Relaxed structures from a DFT study of the reaction N-H* + Zr(NEtMe)4 → N-Zr(NEtMe)3* + HNEtMe (first ligand exchange) on β-Si3N4(0001) with 6.0 NH2 and 6.0 NH per nm²

They can include metastable forms and reference structures, such as a clean host or a free molecule. Learned potentials proposed many of the starting structures, and made any amorphous part.

A slab (H45N69Si45), relaxed in r2SCAN+rVV10 with the first 60 atoms held:
159
Lattice="13.1581 0 0 -6.5791 11.3953 0 0 0 30" pbc="T T F"
H 10.907 0.976 6
H 6.859 1.361 6
H 1.971 1.461 6
H 4.328 4.775 6
H 0.28 5.159 6
H 8.55 5.26 6
H -2.251 8.573 6
H 6.859 8.958 6
H 1.971 9.058 6
H 4.546 1.866 6.36
H -0.657 2.727 6.36
H 9.268 3.005 6.359
H -2.033 5.664 6.36
H 5.922 6.525 6.36
H 2.69 6.803 6.359
H 4.546 9.463 6.36
H -0.657 10.323 6.36
H -3.89 10.602 6.359
N 8.772 0 7.197
Si 10.487 0.212 7.197
Si 7.731 1.378 7.197
Si 1.52 2.207 7.197
N -0.203 2.392 7.197
N 4.609 2.426 7.197
N 8.752 2.779 7.197
N 2.193 3.798 7.197
Si 3.908 4.011 7.197
Si 1.152 5.177 7.197
Si 8.099 6.006 7.197
N -1.97 6.225 7.197
N 6.376 6.19 7.197
N 2.173 6.577 7.197
N -4.386 7.597 7.197
Si -2.672 7.809 7.197
Si 7.731 8.975 7.197
Si 1.52 9.804 7.197
N -0.203 9.989 7.197
N 4.609 10.023 7.197
N -4.406 10.375 7.197
N 4.386 0 8.649
N 10.985 1.02 8.649
N 1.97 1.372 8.649
N 6.782 1.406 8.649
Si 5.059 1.591 8.649
Si -1.152 2.42 8.649
Si 9.251 3.586 8.649
N -2.193 3.798 8.649
N 4.406 4.818 8.649
N 0.203 5.205 8.649
N 8.549 5.171 8.649
Si -1.52 5.39 8.649
Si 5.427 6.218 8.649
Si 2.672 7.384 8.649
N 4.386 7.597 8.649
N -2.173 8.617 8.649
N 1.97 8.969 8.649
N 6.782 9.003 8.649
Si 5.059 9.188 8.649
Si -1.152 10.017 8.649
Si -3.908 11.183 8.649
N 8.772 0 10.131
Si 10.493 0.2 10.102
Si 7.738 1.39 10.102
Si 1.506 2.208 10.102
N -0.219 2.392 10.095
N 4.617 2.413 10.095
N 8.759 2.792 10.095
N 2.193 3.798 10.131
Si 3.914 3.999 10.102
Si 1.159 5.189 10.102
Si 8.085 6.006 10.102
N -1.962 6.212 10.095
N 6.36 6.19 10.095
N 2.181 6.59 10.095
N -4.386 7.597 10.131
Si -2.665 7.798 10.102
Si 7.738 8.987 10.102
Si 1.506 9.805 10.102
N -0.219 9.989 10.095
N 4.617 10.01 10.095
N -4.399 10.389 10.095
N 4.386 0 11.649
N 10.989 1.003 11.556
N 1.952 1.376 11.556
N 6.795 1.42 11.557
Si 5.075 1.587 11.557
Si -1.163 2.408 11.557
Si 9.246 3.602 11.556
N -2.193 3.799 11.649
N 4.411 4.801 11.556
N 0.216 5.218 11.556
N 8.531 5.175 11.556
Si -1.504 5.386 11.556
Si 5.416 6.207 11.556
Si 2.667 7.4 11.557
N 4.386 7.597 11.649
N -2.168 8.599 11.557
N 1.951 8.972 11.556
N 6.795 9.016 11.556
Si 5.075 9.184 11.556
Si -1.163 10.005 11.557
Si -3.912 11.198 11.556
N -0.158 2.419 12.938
N 4.561 2.452 12.938
N 8.753 2.725 12.938
N 6.422 6.219 12.938
N -2.017 6.251 12.938
N 2.176 6.522 12.939
N -0.157 10.016 12.938
N 4.562 10.05 12.938
N -4.405 10.322 12.938
Si 10.476 0.227 13.019
Si 7.723 1.363 13.019
Si 1.537 2.208 13.019
Si 3.897 4.025 13.019
Si 1.144 5.161 13.019
Si 8.116 6.008 13.019
Si -2.682 7.824 13.019
Si 7.723 8.96 13.019
Si 1.538 9.806 13.02
N 8.772 0 13.185
N 2.193 3.798 13.184
N -4.386 7.597 13.184
H 4.143 1.819 13.62
H 9.51 2.68 13.62
H -0.497 3.097 13.62
H -2.433 5.618 13.621
H 2.936 6.471 13.617
H 6.083 6.899 13.619
H 4.144 9.417 13.619
H -3.648 10.277 13.62
H -0.499 10.691 13.622
N 10.915 1.129 14.427
N 6.722 1.294 14.427
N 2.098 1.376 14.427
N 4.337 4.929 14.426
N 0.143 5.091 14.427
N 8.677 5.175 14.427
N -2.241 8.725 14.427
N 6.721 8.89 14.427
N 2.103 8.973 14.424
H 1.786 0.425 14.56
H 11.895 1.333 14.564
H 6.055 2.041 14.56
H 8.364 4.224 14.559
H 5.317 5.136 14.555
H -0.523 5.838 14.561
H 1.8 8.019 14.555
H -1.261 8.927 14.563
H 6.054 9.636 14.559
H 10.479 0.811 15.281
H 7.217 1.082 15.282
H 2.033 1.911 15.282
H 3.911 4.602 15.281
H 0.64 4.879 15.281
H 8.611 5.709 15.282
H -2.675 8.403 15.281
H 7.217 8.68 15.282
H 2.053 9.503 15.282

A slab (C9H68N72Si45Zr), relaxed in r2SCAN+rVV10 with the first 60 atoms held:
195
Lattice="13.1581 0 0 -6.5791 11.3953 0 0 0 30" pbc="T T F"
H 10.907 0.976 6
H 6.859 1.361 6
H 1.971 1.461 6
H 4.328 4.775 6
H 0.28 5.159 6
H 8.55 5.26 6
H -2.251 8.573 6
H 6.859 8.958 6
H 1.971 9.058 6
H 4.546 1.866 6.36
H -0.657 2.727 6.36
H 9.269 3.005 6.359
H -2.033 5.664 6.36
H 5.922 6.525 6.36
H 2.689 6.803 6.359
H 4.546 9.463 6.36
H -0.657 10.323 6.36
H -3.89 10.602 6.359
N 8.772 0 7.197
Si 10.487 0.212 7.197
Si 7.731 1.379 7.197
Si 1.52 2.207 7.197
N -0.203 2.392 7.197
N 4.609 2.426 7.197
N 8.752 2.779 7.197
N 2.193 3.798 7.197
Si 3.908 4.011 7.197
Si 1.152 5.177 7.197
Si 8.099 6.006 7.197
N -1.97 6.225 7.197
N 6.376 6.191 7.197
N 2.173 6.577 7.197
N -4.386 7.597 7.197
Si -2.672 7.809 7.197
Si 7.731 8.975 7.197
Si 1.52 9.804 7.197
N -0.203 9.989 7.197
N 4.609 10.023 7.197
N -4.406 10.375 7.197
N 4.386 0 8.649
N 10.985 1.02 8.649
N 1.97 1.372 8.649
N 6.783 1.406 8.649
Si 5.059 1.591 8.649
Si -1.152 2.42 8.649
Si 9.251 3.586 8.649
N -2.193 3.799 8.649
N 4.406 4.818 8.649
N 0.203 5.205 8.649
N 8.549 5.171 8.649
Si -1.52 5.389 8.649
Si 5.427 6.218 8.649
Si 2.672 7.384 8.649
N 4.386 7.597 8.649
N -2.173 8.617 8.649
N 1.97 8.969 8.649
N 6.782 9.003 8.649
Si 5.059 9.188 8.649
Si -1.152 10.017 8.649
Si -3.908 11.183 8.649
Si 10.496 0.192 10.093
Si 7.741 1.389 10.095
Si 1.505 2.207 10.101
N -0.219 2.397 10.096
N 4.609 2.408 10.089
N 8.759 2.794 10.094
N 2.191 3.798 10.128
Si 3.911 3.996 10.094
Si 1.16 5.189 10.101
Si 8.087 6.012 10.098
N -1.963 6.213 10.095
N 6.363 6.188 10.093
N 2.181 6.59 10.095
N -4.385 7.602 10.13
Si -2.664 7.8 10.103
Si 7.729 8.988 10.102
Si 1.511 9.804 10.099
N -0.215 9.982 10.099
N 4.617 10.003 10.117
N -4.399 10.388 10.096
N 2.193 11.394 10.119
N 10.966 1.026 11.534
N 6.792 1.428 11.542
Si 5.072 1.578 11.543
Si 9.251 3.612 11.545
N 4.41 4.798 11.545
Si 5.412 6.208 11.547
N 1.948 1.374 11.555
Si -1.169 2.409 11.554
N 0.218 5.228 11.558
N 8.535 5.183 11.552
Si -1.5 5.392 11.556
Si 2.682 7.395 11.555
N 4.391 7.592 11.647
N -2.159 8.594 11.563
N 1.973 8.973 11.555
N 6.789 9 11.558
Si 5.059 9.203 11.635
Si -1.147 9.995 11.57
Si -3.908 11.199 11.554
N -2.19 3.807 11.652
N -2.185 11.383 11.652
N 4.536 2.435 12.916
N 8.738 2.75 12.929
N 6.422 6.214 12.933
N -2.008 6.252 12.944
N -4.41 10.327 12.935
Si 10.488 0.175 12.964
Si 7.718 1.38 13
Si 1.524 2.204 13.019
N -0.178 2.399 12.952
Si 3.881 4.006 12.992
Si 1.144 5.169 13.022
Si 8.116 6.005 13.016
N 2.195 6.524 12.952
Si -2.674 7.822 13.025
Si 7.739 8.955 12.986
Si 1.579 9.826 13.003
N -0.13 9.996 12.959
N 4.606 10.041 13.036
N 8.771 0.03 13.126
N 2.178 3.797 13.163
N -4.38 7.588 13.168
H 4.103 1.803 13.59
H -0.497 3.095 13.626
H -2.397 5.614 13.635
H 2.99 6.405 13.585
H -3.666 10.299 13.632
H -0.463 10.697 13.624
H 9.412 2.855 13.677
H 5.993 6.77 13.666
N 6.691 1.334 14.383
N 2.106 1.397 14.431
H 5.977 2.048 14.425
N 4.328 4.89 14.395
N 0.144 5.093 14.432
N 8.653 5.178 14.442
H 2.133 8.024 14.369
N -2.253 8.725 14.433
N 10.976 0.794 14.514
N 2.195 9.038 14.455
N 6.816 9.007 14.48
H 1.734 0.483 14.646
H 11.911 1.183 14.555
H 8.221 4.288 14.649
H 5.307 5.057 14.568
H -0.493 5.862 14.584
H -1.282 8.951 14.584
H 6.961 9.939 14.908
H 10.347 1.347 15.078
H 7.267 8.372 15.129
H 3.845 4.631 15.244
H 7.131 1.198 15.279
H 2.101 1.976 15.26
H 0.652 4.874 15.279
H 8.686 5.756 15.271
H -2.715 8.454 15.289
H 1.633 9.293 15.262
Zr 4.585 9.746 15.319
H 1.833 11.302 15.672
H 6.446 6.883 15.754
H -4.19 10.308 16.142
N 4.592 7.802 16.232
H 2.921 6.513 16.252
H 0.069 1.448 16.46
H 5.292 5.821 16.519
C 5.655 6.855 16.506
N 6.185 10.747 16.477
C 2.054 11.184 16.735
N 3.311 10.496 16.849
C 3.356 7.33 16.862
H 2.633 8.146 16.85
C 12.621 0.701 17
H 11.58 1.029 16.954
H 9.304 1.857 16.971
H 7.073 8.938 17.056
C -4.565 10.454 17.16
H 1.227 10.577 17.167
H 7.576 1.616 17.292
C 7.136 10.003 17.291
H 2.122 0.118 17.401
C 8.569 1.17 17.403
H 6.133 7.014 17.486
H -3.919 9.892 17.841
H -0.235 0.756 18.055
C 3.678 10.28 18.232
C 3.472 6.822 18.303
H 4.52 9.592 18.296
H 4.034 5.89 18.375
H 6.853 10.074 18.356
H 8.77 1.105 18.472
H 2.471 6.631 18.698
H 2.841 9.842 18.805
H 3.975 11.2 18.755
H 3.953 7.557 18.948

A slab (C9H68N72Si45Zr), relaxed in r2SCAN+rVV10 with the first 60 atoms held:
195
Lattice="13.1581 0 0 -6.5791 11.3953 0 0 0 30" pbc="T T F"
H 10.907 0.976 6
H 6.859 1.361 6
H 1.971 1.461 6
H 4.328 4.775 6
H 0.28 5.159 6
H 8.55 5.26 6
H -2.251 8.573 6
H 6.859 8.958 6
H 1.971 9.058 6
H 4.546 1.866 6.36
H -0.657 2.727 6.36
H 9.269 3.005 6.359
H -2.033 5.664 6.36
H 5.922 6.525 6.36
H 2.689 6.803 6.359
H 4.546 9.463 6.36
H -0.657 10.323 6.36
H -3.89 10.602 6.359
N 8.772 0 7.197
Si 10.487 0.212 7.197
Si 7.731 1.379 7.197
Si 1.52 2.207 7.197
N -0.203 2.392 7.197
N 4.609 2.426 7.197
N 8.752 2.779 7.197
N 2.193 3.798 7.197
Si 3.908 4.011 7.197
Si 1.152 5.177 7.197
Si 8.099 6.006 7.197
N -1.97 6.225 7.197
N 6.376 6.191 7.197
N 2.173 6.577 7.197
N -4.386 7.597 7.197
Si -2.672 7.809 7.197
Si 7.731 8.975 7.197
Si 1.52 9.804 7.197
N -0.203 9.989 7.197
N 4.609 10.023 7.197
N -4.406 10.375 7.197
N 4.386 0 8.649
N 10.985 1.02 8.649
N 1.97 1.372 8.649
N 6.783 1.406 8.649
Si 5.059 1.591 8.649
Si -1.152 2.42 8.649
Si 9.251 3.586 8.649
N -2.193 3.799 8.649
N 4.406 4.818 8.649
N 0.203 5.205 8.649
N 8.549 5.171 8.649
Si -1.52 5.389 8.649
Si 5.427 6.218 8.649
Si 2.672 7.384 8.649
N 4.386 7.597 8.649
N -2.173 8.617 8.649
N 1.97 8.969 8.649
N 6.782 9.003 8.649
Si 5.059 9.188 8.649
Si -1.152 10.017 8.649
Si -3.908 11.183 8.649
Si 10.497 0.193 10.097
Si 7.743 1.39 10.094
Si 1.504 2.207 10.099
N -0.22 2.395 10.099
N 4.61 2.41 10.087
N 8.76 2.796 10.095
N 2.191 3.797 10.127
Si 3.912 3.997 10.094
Si 1.159 5.188 10.101
Si 8.087 6.012 10.099
N -1.962 6.212 10.096
N 6.363 6.189 10.094
N 2.181 6.588 10.094
N -4.386 7.602 10.133
Si -2.665 7.8 10.104
Si 7.728 8.988 10.103
Si 1.511 9.804 10.097
N -0.215 9.98 10.098
N 4.618 10.003 10.118
N -4.399 10.386 10.092
N 2.193 11.394 10.118
N 10.966 1.022 11.543
N 1.952 1.371 11.547
N 6.794 1.43 11.541
Si 5.075 1.578 11.539
Si 9.253 3.613 11.547
N 4.411 4.798 11.545
Si 5.411 6.211 11.547
N 1.969 8.969 11.55
Si -3.9 11.199 11.545
Si -1.166 2.403 11.561
N 0.219 5.226 11.56
N 8.534 5.186 11.556
Si -1.5 5.391 11.559
Si 2.682 7.392 11.552
N 4.39 7.594 11.645
N -2.162 8.593 11.565
N 6.788 9.007 11.56
Si 5.056 9.207 11.639
Si -1.147 9.993 11.568
N -2.179 11.384 11.643
N -2.187 3.804 11.658
N 4.541 2.432 12.911
N 8.743 2.748 12.929
N 6.419 6.223 12.934
N -2.015 6.253 12.944
N 2.201 6.513 12.947
N -4.39 10.323 12.924
Si 10.486 0.17 12.977
Si 7.719 1.381 12.999
Si 1.535 2.195 13.013
N -0.17 2.383 12.958
Si 3.887 4.001 12.989
Si 1.146 5.161 13.023
Si 8.113 6.009 13.021
Si -2.679 7.824 13.03
Si 7.739 8.968 12.986
Si 1.575 9.822 12.996
N -0.133 9.997 12.958
N 4.603 10.038 13.045
N 8.766 0.025 13.118
N 2.182 3.79 13.163
N 8.769 7.596 13.188
H 4.102 1.8 13.581
H -0.491 3.076 13.635
H -2.401 5.615 13.637
H 2.998 6.394 13.578
H -3.639 10.283 13.613
H -0.463 10.698 13.623
H 9.427 2.841 13.669
H 5.988 6.772 13.672
H 2.118 7.996 14.316
N 6.696 1.346 14.386
N 2.16 1.382 14.405
H 5.979 2.059 14.416
N 4.345 4.875 14.394
N 0.145 5.085 14.43
N 8.649 5.176 14.443
N -2.252 8.728 14.436
N 2.192 9.008 14.426
N 10.92 0.787 14.546
H 5.326 5.047 14.546
N 6.816 9.102 14.484
H 1.82 0.453 14.605
H 8.227 4.278 14.63
H -0.491 5.854 14.588
H -1.28 8.954 14.586
H 11.863 1.14 14.653
H 6.897 10.082 14.782
H 10.275 1.357 15.075
H 2.134 1.947 15.243
H 3.886 4.592 15.247
H 7.344 8.598 15.189
H 7.143 1.234 15.282
H 0.645 4.85 15.278
H 8.652 5.747 15.278
H -2.711 8.453 15.293
H 1.654 9.249 15.252
Zr 4.529 9.692 15.343
H 1.867 11.32 15.582
H 6.561 7.009 15.758
H 0.032 2.07 16.007
H 3.035 6.342 16.167
N 4.62 7.737 16.186
H 5.485 5.816 16.447
C 5.752 6.88 16.478
N 6.013 10.739 16.589
C 1.991 11.16 16.655
C 3.408 7.175 16.791
H 2.635 7.943 16.777
N 3.141 10.316 16.843
H 0.449 9.623 16.869
H -5.014 10.561 16.894
H 11.244 0.873 17.033
H -0.165 11.277 16.972
H 8.744 0.77 17.102
C 0.046 1.753 17.053
H 7.223 9.06 17.051
C 7.176 10.138 17.22
C 0.674 10.629 17.239
C 12.259 0.574 17.294
H 1.076 1.497 17.314
H 6.176 7.053 17.479
H -0.249 2.607 17.67
C 3.546 6.663 18.227
C 3.418 10.113 18.248
H 4.164 5.767 18.295
H 7.141 10.265 18.313
H 0.717 10.57 18.327
H 12.246 0.385 18.381
H 4.413 9.685 18.377
H 2.557 6.407 18.616
H 2.702 9.431 18.73
H 3.382 11.059 18.812
H 3.978 7.422 18.88

A slab (C9H68N72Si45Zr), relaxed in r2SCAN+rVV10 with the first 60 atoms held:
195
Lattice="13.1581 0 0 -6.5791 11.3953 0 0 0 30" pbc="T T F"
H 10.907 0.976 6
H 6.859 1.361 6
H 1.971 1.461 6
H 4.328 4.775 6
H 0.28 5.159 6
H 8.55 5.26 6
H -2.251 8.573 6
H 6.859 8.958 6
H 1.971 9.058 6
H 4.546 1.866 6.36
H -0.657 2.727 6.36
H 9.269 3.005 6.359
H -2.033 5.664 6.36
H 5.922 6.525 6.36
H 2.689 6.803 6.359
H 4.546 9.463 6.36
H -0.657 10.323 6.36
H -3.89 10.602 6.359
N 8.772 0 7.197
Si 10.487 0.212 7.197
Si 7.731 1.379 7.197
Si 1.52 2.207 7.197
N -0.203 2.392 7.197
N 4.609 2.426 7.197
N 8.752 2.779 7.197
N 2.193 3.798 7.197
Si 3.908 4.011 7.197
Si 1.152 5.177 7.197
Si 8.099 6.006 7.197
N -1.97 6.225 7.197
N 6.376 6.191 7.197
N 2.173 6.577 7.197
N -4.386 7.597 7.197
Si -2.672 7.809 7.197
Si 7.731 8.975 7.197
Si 1.52 9.804 7.197
N -0.203 9.989 7.197
N 4.609 10.023 7.197
N -4.406 10.375 7.197
N 4.386 0 8.649
N 10.985 1.02 8.649
N 1.97 1.372 8.649
N 6.783 1.406 8.649
Si 5.059 1.591 8.649
Si -1.152 2.42 8.649
Si 9.251 3.586 8.649
N -2.193 3.799 8.649
N 4.406 4.818 8.649
N 0.203 5.205 8.649
N 8.549 5.171 8.649
Si -1.52 5.389 8.649
Si 5.427 6.218 8.649
Si 2.672 7.384 8.649
N 4.386 7.597 8.649
N -2.173 8.617 8.649
N 1.97 8.969 8.649
N 6.782 9.003 8.649
Si 5.059 9.188 8.649
Si -1.152 10.017 8.649
Si -3.908 11.183 8.649
Si 10.497 0.193 10.097
Si 7.743 1.389 10.094
Si 1.504 2.207 10.099
N -0.22 2.395 10.098
N 4.61 2.41 10.087
N 8.76 2.796 10.095
N 2.191 3.798 10.127
Si 3.911 3.997 10.094
Si 1.159 5.189 10.102
Si 8.087 6.012 10.099
N -1.963 6.212 10.096
N 6.364 6.19 10.093
N 2.181 6.589 10.093
N -4.386 7.602 10.134
Si -2.665 7.8 10.105
Si 7.728 8.988 10.104
Si 1.511 9.803 10.098
N -0.215 9.979 10.099
N 4.619 10.004 10.118
N -4.399 10.386 10.092
N 2.193 11.394 10.119
N 10.965 1.023 11.541
N 1.953 1.371 11.546
N 6.794 1.428 11.539
Si 5.076 1.578 11.539
Si 9.252 3.612 11.548
N 4.411 4.798 11.544
Si 5.411 6.211 11.547
Si -3.901 11.198 11.545
Si -1.166 2.404 11.561
N 0.218 5.227 11.559
N 8.534 5.185 11.556
Si -1.501 5.392 11.559
Si 2.682 7.392 11.552
N 4.389 7.594 11.645
N -2.162 8.593 11.565
N 1.97 8.969 11.552
N 6.787 9.007 11.561
Si 5.055 9.207 11.64
Si -1.147 9.993 11.569
N -2.179 11.383 11.644
N -2.187 3.804 11.658
N 4.543 2.433 12.91
N 8.74 2.748 12.929
N 6.418 6.222 12.935
N -2.016 6.254 12.945
N 2.203 6.512 12.947
N -4.392 10.324 12.924
Si 10.485 0.173 12.975
Si 7.717 1.38 12.999
Si 1.536 2.194 13.012
N -0.168 2.383 12.957
Si 3.886 4.002 12.989
Si 1.146 5.16 13.022
Si 8.111 6.008 13.021
Si -2.682 7.825 13.029
Si 7.737 8.968 12.989
Si 1.577 9.823 12.999
N -0.132 9.996 12.96
N 4.596 10.038 13.044
N 8.766 0.026 13.125
N 2.182 3.79 13.161
N 8.767 7.595 13.186
H 4.103 1.801 13.582
H -0.489 3.075 13.635
H -2.401 5.615 13.638
H 3.003 6.385 13.573
H -3.644 10.287 13.615
H -0.462 10.7 13.622
H 9.418 2.846 13.674
H 5.987 6.773 13.671
H 2.153 7.993 14.294
N 6.691 1.341 14.38
N 2.163 1.381 14.402
H 5.979 2.058 14.415
N 4.339 4.879 14.392
N 0.145 5.082 14.429
N 8.647 5.176 14.444
N -2.258 8.732 14.434
N 2.192 9.004 14.433
N 10.929 0.792 14.54
H 5.32 5.053 14.549
N 6.813 9.095 14.484
H 1.816 0.456 14.607
H 11.871 1.151 14.642
H 8.219 4.281 14.637
H -0.493 5.848 14.586
H -1.285 8.956 14.581
H 6.905 10.066 14.808
H 10.283 1.349 15.079
H 2.143 1.948 15.238
H 3.875 4.604 15.245
H 7.321 8.563 15.182
H 1.61 9.201 15.241
H 7.137 1.223 15.276
H 0.646 4.849 15.277
H 8.654 5.75 15.276
H -2.714 8.455 15.291
Zr 4.52 9.715 15.344
H 6.53 6.99 15.744
H 1.668 11.158 15.666
H 0.068 2.076 16.004
H 2.989 6.393 16.151
N 4.604 7.754 16.188
H 5.443 5.821 16.452
C 5.726 6.88 16.473
N 6.026 10.742 16.587
C 1.883 11.03 16.729
C 3.385 7.205 16.79
H 2.626 7.989 16.796
N 3.158 10.372 16.851
H 11.283 0.895 17.035
H 9.048 1.728 16.966
C 0.094 1.751 17.046
H 7.204 9.032 17.022
H -5.032 10.539 17.034
H 1.068 10.397 17.144
C 12.296 0.583 17.292
H 7.34 1.409 17.325
H 1.125 1.483 17.292
C 7.14 10.095 17.26
C 8.355 1.007 17.409
H 6.163 7.052 17.469
H -0.186 2.603 17.673
C 3.516 6.657 18.213
C 3.457 10.076 18.237
H 4.105 5.74 18.257
H 4.39 9.518 18.31
H 12.284 0.394 18.379
H 7.024 10.146 18.355
H 8.582 0.946 18.474
H 2.522 6.428 18.604
H 2.659 9.467 18.698
H 3.976 7.385 18.882
H 3.568 10.973 18.861

A slab (C9H68N72Si45Zr), relaxed in r2SCAN+rVV10 with the first 60 atoms held:
195
Lattice="13.1581 0 0 -6.5791 11.3953 0 0 0 30" pbc="T T F"
H 10.907 0.976 6
H 6.859 1.361 6
H 1.971 1.461 6
H 4.328 4.775 6
H 0.28 5.159 6
H 8.55 5.26 6
H -2.251 8.573 6
H 6.859 8.958 6
H 1.971 9.058 6
H 4.546 1.866 6.36
H -0.657 2.727 6.36
H 9.268 3.005 6.359
H -2.033 5.664 6.36
H 5.922 6.525 6.36
H 2.69 6.803 6.359
H 4.546 9.463 6.36
H -0.657 10.323 6.36
H -3.89 10.602 6.359
N 8.772 0 7.197
Si 10.487 0.212 7.197
Si 7.731 1.378 7.197
Si 1.52 2.207 7.197
N -0.203 2.392 7.197
N 4.609 2.426 7.197
N 8.752 2.779 7.197
N 2.193 3.798 7.197
Si 3.908 4.011 7.197
Si 1.152 5.177 7.197
Si 8.099 6.006 7.197
N -1.97 6.225 7.197
N 6.376 6.19 7.197
N 2.173 6.577 7.197
N -4.386 7.597 7.197
Si -2.672 7.809 7.197
Si 7.731 8.975 7.197
Si 1.52 9.804 7.197
N -0.203 9.989 7.197
N 4.609 10.023 7.197
N -4.406 10.375 7.197
N 4.386 0 8.649
N 10.985 1.02 8.649
N 1.97 1.372 8.649
N 6.782 1.406 8.649
Si 5.059 1.591 8.649
Si -1.152 2.42 8.649
Si 9.251 3.586 8.649
N -2.193 3.798 8.649
N 4.406 4.818 8.649
N 0.203 5.205 8.649
N 8.549 5.171 8.649
Si -1.52 5.39 8.649
Si 5.427 6.218 8.649
Si 2.672 7.384 8.649
N 4.386 7.597 8.649
N -2.173 8.617 8.649
N 1.97 8.969 8.649
N 6.782 9.003 8.649
Si 5.059 9.188 8.649
Si -1.152 10.017 8.649
Si -3.908 11.183 8.649
Si 10.492 0.197 10.099
Si 7.741 1.388 10.1
Si 1.508 2.213 10.094
N -0.218 2.388 10.092
N 4.612 2.413 10.097
N 8.757 2.795 10.096
N 2.191 3.801 10.128
Si 3.911 4.003 10.099
Si 1.157 5.193 10.108
Si 8.085 6.01 10.101
N -1.961 6.21 10.098
N 6.361 6.195 10.094
N 2.18 6.594 10.099
N -4.386 7.6 10.129
Si -2.665 7.795 10.102
Si 7.736 8.989 10.105
Si 1.508 9.803 10.103
N -0.217 9.986 10.094
N 4.618 10.009 10.096
N -4.401 10.393 10.099
N 2.193 11.394 10.124
N 1.97 1.386 11.549
Si 5.077 1.575 11.545
Si -1.171 2.404 11.545
N 4.405 4.812 11.544
N 10.98 1.004 11.55
N 6.796 1.404 11.554
Si 9.245 3.609 11.555
N 0.219 5.217 11.563
N 8.536 5.184 11.556
Si -1.498 5.388 11.564
Si 5.416 6.213 11.555
Si 2.662 7.401 11.566
N -2.17 8.598 11.556
N 1.952 8.977 11.559
N 6.797 9.024 11.562
Si 5.076 9.188 11.562
Si -1.162 9.998 11.553
Si -3.911 11.2 11.561
N -2.191 11.386 11.644
N -2.193 3.799 11.654
N 4.384 7.601 11.657
N -0.157 2.394 12.92
N 4.571 2.454 12.914
N 8.739 2.739 12.938
N 6.427 6.224 12.933
N -2.009 6.254 12.948
N -0.156 10.01 12.936
N 4.569 10.061 12.942
Si 10.478 0.235 13.022
Si 7.729 1.365 13.012
Si 1.537 2.245 12.982
Si 3.925 4.032 13.012
Si 8.121 6.022 13.018
N 2.154 6.539 12.954
Si -2.676 7.828 13.023
Si 7.723 8.977 13.031
Si 1.539 9.804 13.026
N -4.419 10.357 12.96
Si 1.128 5.171 13.054
N 8.768 0.001 13.178
N 2.217 3.816 13.164
N -4.383 7.613 13.181
H 9.5 2.684 13.615
H -0.521 3.054 13.606
H -2.432 5.626 13.631
H 2.9 6.509 13.648
H 6.077 6.887 13.624
H 4.168 9.429 13.634
H -3.668 10.306 13.648
H -0.547 10.616 13.652
H 4.729 1.933 13.766
N 10.868 1.147 14.424
N 4.389 4.87 14.427
N 8.689 5.196 14.428
N -2.239 8.737 14.432
N 6.726 8.896 14.439
N 2.093 8.986 14.44
N 6.745 1.359 14.455
N 0.25 4.972 14.502
N 1.841 1.584 14.58
H 8.392 4.243 14.573
H 5.361 5.104 14.558
H -0.533 5.601 14.635
H 1.774 8.044 14.613
H -1.249 8.851 14.599
H 6.065 9.643 14.597
H 1.393 0.681 14.712
H 11.809 1.392 14.701
H 2.827 1.452 14.78
H 6.411 2.265 14.76
H 7.206 0.906 15.234
H 10.304 0.934 15.233
H 3.944 4.509 15.268
H 8.647 5.735 15.282
H -2.691 8.386 15.266
H 7.214 8.651 15.29
H 2.112 9.535 15.288
Zr 0.996 3.711 16.046
H 3.222 6.417 16.187
H -0.019 6.859 16.237
H -2.293 5.938 16.361
H 11.098 3.396 16.544
H 4.502 2.347 16.734
H 0.985 0.603 16.773
N -0.315 2.234 16.762
H 12.442 0.175 16.873
N 2.913 3.756 16.944
H 2.893 1.64 16.967
H 10.819 1.754 17.135
C 0.037 0.904 17.228
C 11.504 2.614 17.188
C -1.883 6.447 17.238
C -0.353 6.44 17.191
C 3.532 2.48 17.25
H 4.754 4.71 17.264
C 3.243 6.233 17.264
H -2.271 7.47 17.263
N 0.218 5.119 17.369
C 3.696 4.815 17.571
H 2.251 6.429 17.664
H 3.946 6.943 17.706
H 0.028 7.117 17.975
H -2.251 5.933 18.127
H -1.691 2.985 18.221
H 3.733 2.377 18.328
C 0.171 0.768 18.744
H 3.702 4.665 18.664
C 0.318 4.786 18.778
H 0.639 3.751 18.911
H -6.172 11.132 19.018
H 0.971 1.412 19.117
H 12.405 1.045 19.255
H -0.637 4.902 19.31
H 1.051 5.428 19.294
